Relaxed point defects in HfCaAu2O4 (P2/m)

Each is one defect in a periodic cell, named by the atoms that it adds and removes. Nearby atoms may have rearranged, and its site needn't be the most stable one. Unless it was free, the lattice is the bulk crystal's, which may come from another functional.

One O vacancy (Au16Ca8Hf8O31, charge +2), loosely relaxed in r2SCAN:
63
Lattice="-3.9913 6.704 -6.0625 -3.9913 -6.704 -6.0625 -12.0217 0 0.0281" pbc="T T T"
Hf -14.005 -0.005 -12.061
O -12.245 0.012 -11.066
Au -9.172 1.675 -9.156
Au -17.951 -3.339 -9.056
Au -11.97 -3.323 -9.083
Au -14.995 -1.739 -9.073
Au -8.938 -1.609 -9.103
Au -15.006 1.719 -9.081
Au -11.908 3.283 -9.122
Au -12.002 -0.003 -9.044
Au -5.964 3.28 -9.039
Au -6.848 0.437 -8.776
O -9.22 -5.047 -7.064
O -5.693 -3.395 -7.067
O -11.731 -3.288 -7.077
O -9.151 -1.675 -7.081
O -5.707 -0.015 -7.09
O -15.17 1.737 -7.058
O -9.2 1.684 -7.105
O -11.726 3.285 -7.103
O -15.14 -5.114 -6.983
O -15.155 -1.759 -7.046
O -11.755 -0.02 -7.029
O -5.714 3.379 -7.012
O -9.189 5.038 -7.048
O -15.14 5.102 -7.004
Ca -12.929 -4.939 -6.218
Ca -12.93 4.929 -6.236
Ca -7.066 -5.01 -6.091
Ca -6.949 -1.673 -6.062
Hf -15.968 -0.01 -6.143
Hf -9.972 -3.333 -6.048
Hf -3.976 -3.349 -5.985
Ca -12.973 -1.687 -5.97
Hf -9.975 -0.001 -6.048
Ca -12.971 1.665 -6.011
Hf -9.983 3.334 -6.043
Hf -3.957 3.343 -5.981
Ca -7.051 4.998 -5.97
Ca -6.927 1.664 -5.921
O -4.86 -5.136 -5.1
O -8.198 -3.344 -5.06
O -14.222 -0.003 -5.097
O -4.754 5.151 -5.064
O -10.843 -4.998 -5.039
O -14.204 -3.455 -4.978
O -10.772 -1.677 -5.003
O -4.75 -1.67 -5.037
O -8.207 -0.013 -5.028
O -10.783 1.67 -4.999
O -4.718 1.659 -5.027
O -8.232 3.321 -5.026
O -14.173 3.419 -5.018
O -10.857 4.999 -5.039
Au -2.066 -0.021 -3.134
Au -4.976 -1.674 -3.01
Au -10.943 -1.623 -2.979
Au -8.018 -0.013 -3.005
Au -10.957 1.619 -2.969
Au -4.974 1.666 -3.014
O -1.967 -0.041 -1.111
O -7.809 -0.004 -0.97
Hf -0.241 -0.007 -0.29

One O vacancy (Au16Ca8Hf8O31, charge +1, atomic moments summing to 0.7 μB), relaxed in r2SCAN:
63
Lattice="-3.9913 6.704 -6.0625 -3.9913 -6.704 -6.0625 -12.0217 0 0.0281" pbc="T T T"
Hf -13.983 0.001 -12.094
Hf -8.13 0.001 -12.107
O -12.22 0 -11.089
Au -6.511 -0.013 -9.542
Au -17.989 -3.287 -9.088
Au -11.972 -3.333 -9.077
Au -14.988 -1.69 -9.077
Au -8.977 -1.663 -9.082
Au -11.982 -0.001 -9.058
Au -14.99 1.692 -9.079
Au -8.97 1.661 -9.078
Au -17.986 3.297 -9.091
Au -11.978 3.336 -9.071
O -9.197 -5.026 -7.068
O -5.728 -3.359 -7.107
O -11.76 -3.322 -7.052
O -15.177 -1.689 -7.062
O -9.166 -1.657 -7.055
O -5.77 -0.001 -7.082
O -15.178 1.689 -7.063
O -9.166 1.66 -7.052
O -5.728 3.358 -7.11
O -9.202 5.029 -7.071
O -15.143 -5.152 -6.951
O -11.742 0.002 -7.032
O -11.764 3.327 -7.047
O -15.144 5.15 -6.949
Ca -12.948 -4.973 -6.078
Ca -7.034 -4.996 -6.065
Ca -6.964 -1.654 -6.06
Hf -16.059 0.001 -6.118
Ca -6.964 1.655 -6.062
Ca -12.95 4.977 -6.067
Ca -7.036 4.999 -6.079
Hf -16.003 -3.341 -6.04
Hf -9.984 -3.329 -6.037
Ca -13.004 -1.653 -6.004
Hf -9.988 0.002 -5.989
Ca -13.005 1.656 -6.002
Hf -16.005 3.342 -6.041
Hf -9.984 3.333 -6.038
O -4.879 4.992 -5.054
O -10.809 -5.011 -5.031
O -4.869 -4.991 -5.049
O -14.222 -3.381 -5.043
O -8.221 -3.338 -5.029
O -10.797 -1.68 -4.975
O -4.776 -1.707 -5.049
O -14.273 0.001 -5.02
O -8.21 0.001 -5
O -10.797 1.685 -4.975
O -4.777 1.708 -5.048
O -8.219 3.343 -5.034
O -14.227 3.381 -5.04
O -10.807 5.015 -5.029
Au -4.998 -1.694 -3.031
Au -8.023 0 -2.977
Au -2.02 0.001 -3.047
Au -4.992 1.697 -3.028
Au -10.947 -1.612 -2.934
Au -10.946 1.613 -2.935
O -1.805 0.003 -1.003
O -7.813 0 -0.942

One Ca vacancy (Au16Ca7Hf8O32, charge -2), relaxed in r2SCAN:
63
Lattice="-3.9913 6.704 -6.0625 -3.9913 -6.704 -6.0625 -12.0217 0 0.0281" pbc="T T T"
O -12.188 -0.026 -11.118
O -18.379 -0.085 -10.989
Au -17.996 -3.329 -9.066
Au -15.003 -1.677 -9.078
Au -8.993 -1.68 -9.091
Au -12.01 -0.025 -9.091
Au -9.014 1.678 -9.114
Au -6.036 3.369 -9.051
Au -6.032 -0.014 -9.049
Au -14.941 1.677 -9.028
O -11.622 -3.267 -7.166
O -15.32 -5.031 -7.131
O -9.161 -5.028 -7.055
O -5.795 -3.328 -7.067
O -15.186 -1.675 -7.062
O -9.162 -1.664 -7.065
O -11.815 -0.036 -7.06
O -9.209 1.676 -7.096
O -11.815 3.387 -7.058
O -15.187 5.026 -7.061
O -9.162 5.013 -7.065
O -5.729 0.026 -7.043
O -15.189 1.674 -7.018
O -5.73 3.327 -7.046
Ca -6.996 -5.028 -6.06
Hf -15.974 -3.391 -6.075
Ca -6.996 -1.661 -6.062
Hf -10.021 -0.018 -6.097
Ca -6.996 1.677 -6.06
Hf -10.021 3.372 -6.094
Ca -6.996 5.013 -6.063
Hf -10.039 -6.663 -6.018
Hf -10.037 -3.389 -6.017
Ca -13.007 -1.832 -6.048
Hf -3.971 -0.02 -6.022
Ca -13.006 1.675 -6.046
Hf -3.97 3.37 -6.026
Ca -13.007 5.184 -6.048
O -4.83 -5.027 -5.064
O -8.194 -3.328 -5.053
O -4.832 -1.663 -5.055
O -8.261 0.025 -5.078
O -10.824 1.675 -5.072
O -8.261 3.328 -5.075
O -4.831 5.014 -5.055
O -10.694 -5.027 -4.959
O -10.828 -1.674 -5.031
O -14.197 -0.036 -5.033
O -4.783 1.677 -5.023
O -14.198 3.386 -5.034
O -10.828 5.028 -5.032
O -14.39 -3.266 -4.928
Au -7.959 -0.016 -3.072
Au -11.073 1.673 -3.063
Au -7.957 3.368 -3.071
Au -8.014 -3.329 -3.026
Au -11.012 -1.678 -3.015
Au -5.002 -1.678 -3.029
Au -14.003 -0.024 -3.003
Au -4.979 1.679 -3.005
O -7.632 -0.085 -1.105
O -1.803 -0.025 -1.004
Hf -11.984 0.038 -0.007

One Hf vacancy (Au16Ca8Hf7O32, charge -4), relaxed in r2SCAN:
63
Lattice="-3.9913 6.704 -6.0625 -3.9913 -6.704 -6.0625 -12.0217 0 0.0281" pbc="T T T"
O -12.258 0 -11.073
O -17.678 0.002 -10.911
Au -15.032 -1.646 -9.088
Au -12.021 -0.001 -9.08
Au -15.031 1.648 -9.09
Au -9.039 -1.825 -9.024
Au -17.809 0.004 -8.967
Au -9.039 1.823 -9.021
O -15.028 -4.647 -7.189
O -15.028 4.647 -7.191
O -9.197 -5.02 -7.055
O -11.755 -3.353 -7.073
O -5.791 -3.3 -7.088
O -15.213 -1.624 -7.071
O -11.755 0.002 -7.08
O -15.214 1.624 -7.073
O -5.791 3.3 -7.089
O -11.754 3.358 -7.074
O -9.198 5.021 -7.054
O -9.144 -1.654 -7.012
O -5.839 0.001 -6.957
O -9.145 1.657 -7.009
Ca -13.094 -5.047 -6.074
Hf -10.002 -3.36 -6.059
Hf -3.993 -3.401 -6.066
Ca -13.038 -1.692 -6.118
Hf -3.993 0.001 -6.065
Ca -13.039 1.696 -6.123
Hf -10.004 3.363 -6.054
Hf -3.993 3.403 -6.065
Ca -13.097 5.052 -6.075
Hf -10.006 -6.702 -6.047
Ca -6.912 -5.048 -6.024
Ca -6.969 -1.693 -5.983
Hf -10.005 0.002 -6.046
Ca -6.97 1.695 -5.982
Ca -6.913 5.049 -6.031
O -10.863 -1.659 -5.091
O -14.169 0.003 -5.148
O -10.865 1.663 -5.091
O -10.809 -5.012 -5.048
O -8.256 -3.354 -5.032
O -14.217 -3.298 -5.015
O -4.795 -1.62 -5.031
O -8.251 0.001 -5.02
O -4.794 1.625 -5.031
O -14.217 3.302 -5.015
O -8.255 3.357 -5.032
O -10.811 5.018 -5.048
O -4.98 -4.642 -4.909
O -4.983 4.644 -4.911
Au -10.967 -1.824 -3.078
Au -2.194 -0.001 -3.138
Au -10.965 1.824 -3.078
Au -14.016 -3.353 -3.007
Au -8.007 -3.352 -3.022
Au -4.976 -1.645 -3.014
Au -7.984 0 -3.02
Au -4.973 1.645 -3.014
Au -14.015 3.353 -3.007
Au -8.005 3.355 -3.022
O -2.326 0.003 -1.19
O -7.749 0.002 -1.028

One Hf vacancy (Au16Ca8Hf7O32, charge -3, atomic moments summing to 0.9 μB), relaxed in r2SCAN:
63
Lattice="-3.9913 6.704 -6.0625 -3.9913 -6.704 -6.0625 -12.0217 0 0.0281" pbc="T T T"
Hf -13.996 0.001 -12.108
O -12.26 0.001 -11.064
O -17.664 0.004 -10.915
Au -15.036 -1.643 -9.091
Au -12.018 -0.001 -9.075
Au -15.038 1.645 -9.091
Au -9.048 -1.826 -9.022
Au -17.771 0.015 -8.986
Au -9.043 1.83 -9.021
O -15.031 -4.639 -7.194
O -15.031 4.638 -7.193
O -9.192 -5.02 -7.054
O -11.753 -3.351 -7.079
O -5.796 -3.303 -7.095
O -15.212 -1.618 -7.074
O -11.755 0.001 -7.078
O -15.211 1.618 -7.075
O -5.796 3.304 -7.095
O -11.754 3.355 -7.079
O -9.192 5.022 -7.056
O -9.144 -1.656 -7.013
O -5.832 0.004 -6.981
O -9.143 1.658 -7.011
Ca -13.087 -5.043 -6.109
Hf -10.002 -3.359 -6.057
Ca -13.033 -1.691 -6.127
Hf -3.993 0.001 -6.066
Ca -13.034 1.693 -6.128
Hf -10.003 3.361 -6.057
Hf -3.993 3.399 -6.063
Ca -13.089 5.047 -6.105
Ca -6.918 -5.047 -5.997
Hf -16.014 -3.398 -6.039
Ca -6.974 -1.689 -5.978
Hf -10.004 0.001 -6.045
Ca -6.974 1.692 -5.972
Ca -6.921 5.047 -5.997
O -10.864 -1.661 -5.09
O -14.175 0 -5.123
O -10.864 1.663 -5.09
O -10.815 -5.014 -5.048
O -8.255 -3.352 -5.029
O -14.212 -3.303 -5.007
O -4.796 -1.615 -5.029
O -8.249 0 -5.021
O -4.794 1.619 -5.028
O -14.212 3.304 -5.007
O -8.257 3.355 -5.027
O -10.815 5.017 -5.048
O -4.977 -4.634 -4.907
O -4.979 4.637 -4.908
Au -10.961 -1.829 -3.08
Au -2.233 -0.01 -3.118
Au -10.961 1.827 -3.08
Au -8.007 -3.35 -3.023
Au -1.997 -3.352 -3.034
Au -4.969 -1.638 -3.012
Au -7.99 0.003 -3.024
Au -4.97 1.644 -3.011
Au -14.018 3.353 -3.006
Au -8.007 3.355 -3.022
O -2.338 0 -1.187
O -7.746 0.001 -1.035

One Au vacancy (Au15Ca8Hf8O32, charge -1), loosely relaxed in r2SCAN:
63
Lattice="-3.9913 6.704 -6.0625 -3.9913 -6.704 -6.0625 -12.0217 0 0.0281" pbc="T T T"
Hf -8.014 0.071 -12.042
O -18.21 0.007 -11.089
O -12.223 -0.003 -11.095
Au -5.99 -3.34 -9.08
Au -15.003 -1.671 -9.072
Au -8.993 -1.705 -9.087
Au -17.979 -0.001 -9.075
Au -12.028 -0.002 -9.073
Au -15.004 1.68 -9.073
Au -12.027 3.358 -9.072
O -15.176 -5.026 -7.054
O -9.179 -5.026 -7.06
O -11.766 -3.345 -7.071
O -5.761 -3.342 -7.06
O -9.18 -1.682 -7.075
O -11.797 0.006 -7.058
O -5.762 -0.003 -7.08
O -9.192 1.678 -7.074
O -11.798 3.349 -7.056
O -5.763 3.359 -7.079
O -9.179 5.037 -7.074
O -15.201 -1.685 -7.046
O -15.188 1.677 -7.05
O -15.2 5.036 -7.047
Ca -13.004 -5.027 -6.076
Ca -6.997 -1.674 -6.056
Hf -9.973 0.066 -6.132
Ca -7.024 1.678 -6.108
Hf -9.972 3.287 -6.131
Ca -6.997 5.03 -6.055
Ca -6.97 -5.025 -6.003
Hf -4.023 -3.417 -5.98
Hf -10.006 -3.334 -6.036
Ca -13.008 -1.674 -6.041
Hf -16.01 -0.014 -6.047
Ca -13.012 1.677 -6.009
Hf -16.009 3.37 -6.048
Ca -13.008 5.031 -6.042
Hf -10.007 6.689 -6.036
O -8.233 -0.006 -5.052
O -4.815 1.678 -5.052
O -8.234 3.361 -5.051
O -10.828 -5.025 -5.034
O -4.803 -5.026 -5.035
O -14.219 -3.356 -5.026
O -8.232 -3.345 -5.031
O -10.815 -1.665 -5.036
O -4.814 -1.666 -5.037
O -14.251 -0.003 -5.012
O -10.839 1.678 -5.031
O -14.251 3.359 -5.013
O -10.816 5.023 -5.036
O -4.814 5.024 -5.038
Au -13.988 -3.346 -3.012
Au -11.011 -1.684 -3.01
Au -5.001 -1.642 -3.025
Au -8.005 -0.01 -3.033
Au -1.998 -0.01 -3.017
Au -11.011 1.68 -3.011
Au -5.002 1.678 -3.025
Au -8.005 3.364 -3.032
O -7.773 -0.003 -1.01
O -1.769 -0.005 -0.998

One interstitial O atom (Au16Ca8Hf8O33, charge -2), relaxed in r2SCAN:
65
Lattice="-3.9913 6.704 -6.0625 -3.9913 -6.704 -6.0625 -12.0217 0 0.0281" pbc="T T T"
O -12.212 -0.086 -11.195
O -18.263 -0.005 -11.061
Au -12.006 -0.058 -9.159
Au -11.934 -3.355 -9.064
Au -14.974 -1.684 -9.121
Au -9.01 -1.723 -9.055
Au -6.014 -0.009 -9.074
Au -8.981 1.723 -9.147
Au -14.901 1.418 -9.015
Au -12.057 3.353 -9.01
Au -6.162 3.35 -9.036
O -15.174 -5.038 -7.085
O -11.756 -3.357 -7.068
O -5.882 -3.355 -7.066
O -15.175 -1.674 -7.086
O -11.828 -0.041 -7.117
O -5.78 -0.019 -7.062
O -9.143 1.785 -7.127
O -5.707 3.349 -7.06
O -9.142 4.912 -7.126
O -9.212 -4.966 -7.044
O -9.212 -1.747 -7.043
O -15.193 1.678 -7.019
O -11.772 3.348 -7.011
O -15.192 5.019 -7.019
Hf -9.96 0.012 -6.285
Hf -16.039 -3.356 -6.189
Hf -16.009 -0.02 -6.062
Ca -12.99 1.638 -6.061
Ca -6.974 1.696 -6.076
Ca -6.974 5.002 -6.074
Ca -12.99 5.06 -6.063
Ca -7.074 -5.015 -5.989
Ca -7.074 -1.696 -5.986
Hf -9.998 3.349 -5.966
Hf -3.972 3.349 -6.019
Ca -12.936 -4.962 -5.739
Hf -10.257 -3.354 -5.677
Ca -12.936 -1.749 -5.739
O -4.844 -5.034 -5.106
O -4.843 -1.676 -5.105
O -8.22 0.081 -5.133
O -10.804 1.655 -5.084
O -10.805 5.043 -5.085
O -10.649 -5.413 -4.964
O -10.648 -1.296 -4.964
O -14.272 -0.002 -4.999
O -4.797 1.666 -5.028
O -14.195 3.349 -5.03
O -8.193 3.348 -5.027
O -4.796 5.033 -5.027
O -14.515 -3.355 -4.947
O -8.308 -3.356 -4.947
O -11.852 -3.355 -4.512
Au -4.988 -1.725 -3.083
Au -8.019 0.056 -3.097
Au -10.98 1.676 -3.058
Au -10.909 -1.424 -2.953
Au -2.023 0.005 -3.013
Au -5.022 1.719 -2.994
Au -2.025 3.349 -3.031
O -7.838 0.036 -1.055
O -1.788 0.011 -1
Hf -5.97 -0.019 -0.222
Hf -12.018 0.013 0.001

One interstitial O atom (Au16Ca8Hf8O33, charge -1, atomic moments summing to 1 μB), relaxed in r2SCAN:
65
Lattice="-3.9913 6.704 -6.0625 -3.9913 -6.704 -6.0625 -12.0217 0 0.0281" pbc="T T T"
Hf -7.999 -0.007 -12.102
O -12.26 -0.024 -11.221
O -18.255 -0.016 -11.059
Au -12.039 0.012 -9.204
Au -9.02 -1.757 -9.053
Au -14.992 -1.661 -9.102
Au -6.018 0.007 -9.064
Au -15.052 1.266 -9.099
Au -8.984 1.741 -9.113
Au -6.091 3.35 -9.093
Au -11.927 3.351 -9.025
Au -11.969 -3.353 -8.933
O -11.841 0.027 -7.183
O -15.19 -5.049 -7.064
O -5.79 -3.353 -7.124
O -15.191 -1.663 -7.067
O -15.215 1.629 -7.063
O -9.142 1.799 -7.092
O -5.776 3.349 -7.081
O -9.141 4.898 -7.09
O -15.217 5.068 -7.063
O -9.232 -4.947 -7.038
O -9.232 -1.766 -7.035
O -5.782 0.009 -7.044
O -11.745 3.347 -7.005
O -11.754 -3.357 -6.899
Hf -9.983 0.015 -6.314
Ca -7.051 -5.012 -6.087
Hf -16.023 -3.355 -6.111
Ca -7.05 -1.698 -6.08
Ca -13.001 1.66 -6.052
Hf -16.009 3.349 -6.097
Ca -13.002 5.036 -6.063
Ca -12.998 -5.051 -5.967
Ca -12.998 -1.66 -5.975
Hf -4.008 -0.001 -6.042
Ca -6.997 1.695 -6.008
Ca -6.997 5.003 -6.006
Hf -10.004 3.349 -5.915
Hf -10.154 -3.355 -5.619
O -8.27 0.02 -5.159
O -10.842 -5.391 -5.072
O -4.834 -5.007 -5.076
O -4.833 -1.701 -5.075
O -10.844 -1.32 -5.074
O -10.816 1.634 -5.068
O -14.246 3.351 -5.076
O -10.819 5.064 -5.07
O -14.312 -3.354 -5.032
O -8.206 -3.357 -4.978
O -14.265 0.005 -4.997
O -4.8 1.706 -5.028
O -4.8 4.992 -5.026
O -8.216 3.348 -4.911
O -11.122 -3.356 -3.827
Au -8.05 -0.012 -3.141
Au -14.032 3.352 -3.054
Au -4.989 -1.745 -3.049
Au -11.063 -1.273 -3.037
Au -2.022 -0.016 -3.002
Au -11 1.658 -3.037
Au -5.029 1.752 -2.993
O -7.85 -0.028 -1.12
O -1.79 -0.017 -0.981
Hf -5.991 -0.022 -0.25

One interstitial Ca atom (Au16Ca9Hf8O32, charge +2), loosely relaxed in r2SCAN:
65
Lattice="-3.9913 6.704 -6.0625 -3.9913 -6.704 -6.0625 -12.0217 0 0.0281" pbc="T T T"
Hf -13.952 0 -12.063
O -18.254 -0.013 -11.165
O -12.146 0.015 -11.116
Au -15.065 -1.723 -9.077
Au -9.05 -1.671 -9.084
Au -18.009 -0.004 -9.145
Au -11.901 0.062 -9.104
Au -9.267 1.494 -9.097
Au -14.985 1.639 -9.054
Au -17.967 -3.337 -9.047
Au -7.016 2.848 -8.935
O -5.649 3.389 -7.268
O -11.732 -3.411 -7.155
O -5.734 -0.004 -7.161
O -15.33 4.954 -7.193
O -9.2 -5.03 -7.069
O -5.664 -3.351 -7.061
O -15.275 -1.721 -7.062
O -11.704 0.046 -7.081
O -9.284 1.586 -7.062
O -15.194 1.688 -7.051
O -11.765 3.366 -7.082
O -9.183 5.033 -7.059
O -15.214 -4.976 -7.005
O -9.24 -1.656 -7.044
Ca -13.039 -1.679 -6.438
Ca -7.002 -1.685 -6.176
Ca -7.004 1.661 -6.17
Ca -13.009 -5.035 -6.111
Ca -6.999 -5.004 -6.147
Hf -16.028 -0.015 -6.069
Ca -13.005 1.688 -6.064
Hf -9.997 3.322 -6.075
Ca -6.99 5.022 -6.12
Hf -10.035 -3.335 -6.033
Hf -4.012 3.34 -5.996
Ca -12.959 5.024 -5.99
Hf -3.967 -3.353 -5.911
Hf -10.055 -0.057 -5.897
O -8.237 -3.328 -5.062
O -14.209 -0.04 -5.114
O -8.153 0.013 -5.061
O -4.856 1.658 -5.064
O -8.19 3.325 -5.124
O -4.832 5.041 -5.063
O -4.882 -5.115 -5.038
O -10.833 -5.034 -5.001
O -14.11 -3.253 -4.985
O -10.985 -1.753 -4.98
O -4.836 -1.634 -5.023
O -10.834 1.696 -4.981
O -14.254 3.364 -5.013
O -10.794 5.011 -5.018
Ca -12.578 -2.456 -3.171
Au -14.046 0.081 -3.104
Au -7.721 0.115 -3.07
Au -7.958 3.304 -3.109
Au -8.047 -3.318 -3.037
Au -5.008 -1.658 -3.009
Au -11.043 1.718 -2.965
Au -5.078 1.653 -3.035
Au -9.988 -1.046 -2.684
O -1.772 0.012 -1.126
O -7.677 0.02 -1.031
Hf -12.035 -0.019 -0.053

One interstitial Ca atom (Au16Ca9Hf8O32, charge +1, atomic moments summing to 0.7 μB), loosely relaxed in r2SCAN:
65
Lattice="-3.9913 6.704 -6.0625 -3.9913 -6.704 -6.0625 -12.0217 0 0.0281" pbc="T T T"
Hf -13.963 -0.009 -12.006
O -18.223 -0.009 -11.213
O -12.144 -0.013 -11.081
Au -17.978 0.017 -9.197
Au -15.075 -1.751 -9.065
Au -9.056 -1.647 -9.061
Au -11.897 0.031 -9.058
Au -9.221 1.436 -9.071
Au -17.947 -3.36 -9.004
Au -14.965 1.611 -9.044
Au -7.192 3.179 -8.953
O -11.707 -3.424 -7.208
O -5.714 0.003 -7.214
O -5.621 3.38 -7.204
O -11.768 3.351 -7.118
O -15.321 4.909 -7.148
O -9.207 5.068 -7.057
O -9.189 -5.063 -7.043
O -15.251 -4.93 -6.994
O -5.649 -3.372 -7.01
O -15.283 -1.74 -7.044
O -9.251 -1.64 -7.023
O -11.683 0.033 -7.03
O -9.29 1.539 -7.03
O -15.18 1.7 -7.039
Ca -13.029 -1.7 -6.444
Ca -13.01 -5.042 -6.204
Ca -6.996 -1.683 -6.232
Ca -6.995 1.661 -6.245
Ca -6.988 -5.027 -6.12
Hf -10.031 -3.34 -6.054
Hf -16.022 -0.013 -6.098
Ca -13 1.682 -6.066
Hf -9.99 3.311 -6.129
Ca -6.981 5.014 -6.141
Ca -12.972 5.002 -6.047
Hf -4.017 3.342 -5.932
Hf -3.955 -3.359 -5.81
Hf -10.057 -0.072 -5.799
O -8.189 3.317 -5.165
O -8.226 -3.329 -5.094
O -14.206 -0.056 -5.131
O -8.108 -0.006 -5.08
O -4.854 1.63 -5.055
O -4.869 -5.171 -5.025
O -10.854 -5.031 -4.998
O -14.049 -3.274 -5.034
O -11.002 -1.816 -4.991
O -4.877 -1.579 -5.033
O -10.849 1.747 -4.979
O -14.225 3.353 -4.976
O -10.807 4.972 -5.013
O -4.827 5.066 -5.035
Au -7.935 3.289 -3.157
Au -8.029 -3.329 -3.073
Ca -12.53 -2.552 -3.138
Au -14.023 0.026 -3.123
Au -7.686 0.005 -3.081
Au -5.115 -1.547 -3.02
Au -5.063 1.633 -3.017
Au -11.111 1.857 -2.964
Au -10.157 -0.755 -2.684
O -1.765 -0.005 -1.142
O -7.649 -0.02 -1.033
Hf -12.017 -0.025 -0.083

One interstitial Hf atom (Au16Ca8Hf9O32, charge +4), loosely relaxed in r2SCAN:
65
Lattice="-3.9913 6.704 -6.0625 -3.9913 -6.704 -6.0625 -12.0217 0 0.0281" pbc="T T T"
Hf -13.96 -0.027 -12.08
Hf -7.956 0.028 -12.033
O -12.119 -0.006 -11.176
O -18.211 0.092 -11.006
Au -11.85 0.089 -9.18
Au -15.101 -1.684 -9.077
Au -9.118 -1.701 -9.096
Au -15.089 1.769 -9.112
Au -5.987 0.038 -9.023
Au -9.215 1.537 -9.031
Au -6.99 2.718 -8.558
O -5.274 3.711 -7.793
O -11.729 -3.414 -7.208
O -11.705 0.075 -7.152
O -9.2 -5.051 -7.097
O -5.677 -3.346 -7.064
O -15.34 -1.658 -7.072
O -15.203 1.686 -7.09
O -11.741 3.384 -7.077
O -9.204 5.034 -7.063
O -15.201 -4.973 -6.967
O -9.306 -1.658 -7.031
O -5.779 0.022 -7.004
O -9.255 1.542 -6.994
O -15.033 5.125 -6.937
Ca -13.064 -1.651 -6.752
Ca -12.991 -5.05 -6.198
Ca -6.971 5.044 -6.233
Ca -6.989 -5.011 -6.131
Hf -10.018 -3.411 -6.116
Ca -7.049 -1.706 -6.134
Ca -12.985 1.69 -6.109
Hf -10 3.338 -6.05
Hf -4.003 -3.316 -6.004
Hf -4.013 0.028 -6.023
Hf -15.9 3.404 -6.045
Hf -10.098 -0.029 -5.937
Ca -12.939 5.053 -5.865
Ca -7.064 1.532 -5.792
O -8.144 3.379 -5.168
O -8.278 -3.362 -5.057
O -14.147 -0.086 -5.109
O -4.815 1.794 -5.096
O -4.854 4.985 -5.093
O -10.865 -5.021 -5.039
O -4.855 -5.005 -4.967
O -13.953 -3.136 -5.019
O -4.793 -1.654 -4.999
O -8.312 -0.133 -4.953
O -10.852 1.693 -4.97
O -14.227 3.316 -5.004
O -10.745 5.003 -4.985
O -11.201 -1.846 -4.92
Hf -12.825 -2.464 -3.581
Au -7.916 3.32 -3.159
Au -13.874 0.001 -3.104
Au -5.03 1.731 -3.063
Au -8.021 -3.346 -3.033
Au -4.997 -1.691 -2.999
Au -7.961 -0.075 -2.963
Au -13.972 3.329 -2.986
Au -10.393 -1.503 -2.863
Au -11.043 1.704 -2.945
O -1.65 0.047 -1.123
O -7.731 -0.046 -0.968

One interstitial Hf atom (Au16Ca8Hf9O32, charge +3, atomic moments summing to 0.8 μB), loosely relaxed in r2SCAN:
65
Lattice="-3.9913 6.704 -6.0625 -3.9913 -6.704 -6.0625 -12.0217 0 0.0281" pbc="T T T"
Hf -13.962 -0.032 -12.057
Hf -7.947 0.03 -12.06
O -12.114 -0.031 -11.175
O -18.193 0.15 -11.045
Au -11.903 0.023 -9.158
Au -9.102 -1.685 -9.068
Au -5.98 0.134 -9.067
Au -9.33 1.459 -9.054
Au -15.079 1.749 -9.097
Au -17.931 -3.383 -9.009
Au -15.085 -1.697 -9.043
Au -7.169 2.93 -8.765
O -5.16 3.697 -7.65
O -11.695 -3.401 -7.234
O -9.211 -5.059 -7.087
O -11.706 0.043 -7.124
O -5.756 0.022 -7.058
O -15.178 1.689 -7.074
O -11.747 3.4 -7.076
O -9.227 5.043 -7.054
O -15.218 -4.934 -6.962
O -5.657 -3.345 -7.02
O -15.333 -1.695 -7.039
O -9.302 -1.653 -7.003
O -9.311 1.533 -6.988
O -14.982 5.13 -6.903
Ca -13.062 -1.668 -6.672
Ca -12.988 -5.039 -6.275
Ca -6.955 5.025 -6.281
Ca -6.987 -5.032 -6.162
Hf -10.015 -3.407 -6.102
Ca -7.037 -1.693 -6.146
Ca -12.982 1.691 -6.124
Hf -9.999 3.329 -6.059
Hf -4.008 0.028 -6.048
Ca -7.067 1.571 -6.006
Hf -15.899 3.409 -5.981
Hf -4.006 -3.329 -5.9
Hf -10.104 -0.028 -5.894
Ca -12.932 5.064 -5.822
O -8.131 3.368 -5.199
O -8.256 -3.368 -5.066
O -14.159 -0.069 -5.124
O -4.84 1.781 -5.1
O -4.84 5.013 -5.063
O -4.909 -5.067 -5.008
O -10.881 -5.023 -5.031
O -13.904 -3.168 -5.036
O -4.839 -1.605 -5.008
O -8.267 -0.074 -4.989
O -10.87 1.703 -4.952
O -14.183 3.308 -4.966
O -10.738 4.997 -4.96
O -11.182 -1.876 -4.895
Hf -12.825 -2.613 -3.474
Au -7.892 3.324 -3.188
Au -13.846 -0.065 -3.134
Au -5.061 1.717 -3.062
Au -8.008 -3.337 -3.038
Au -5.062 -1.618 -3.001
Au -7.945 -0.063 -2.987
Au -11.069 1.729 -2.933
Au -10.396 -1.512 -2.847
O -1.634 0.015 -1.157
O -7.719 -0.06 -0.981
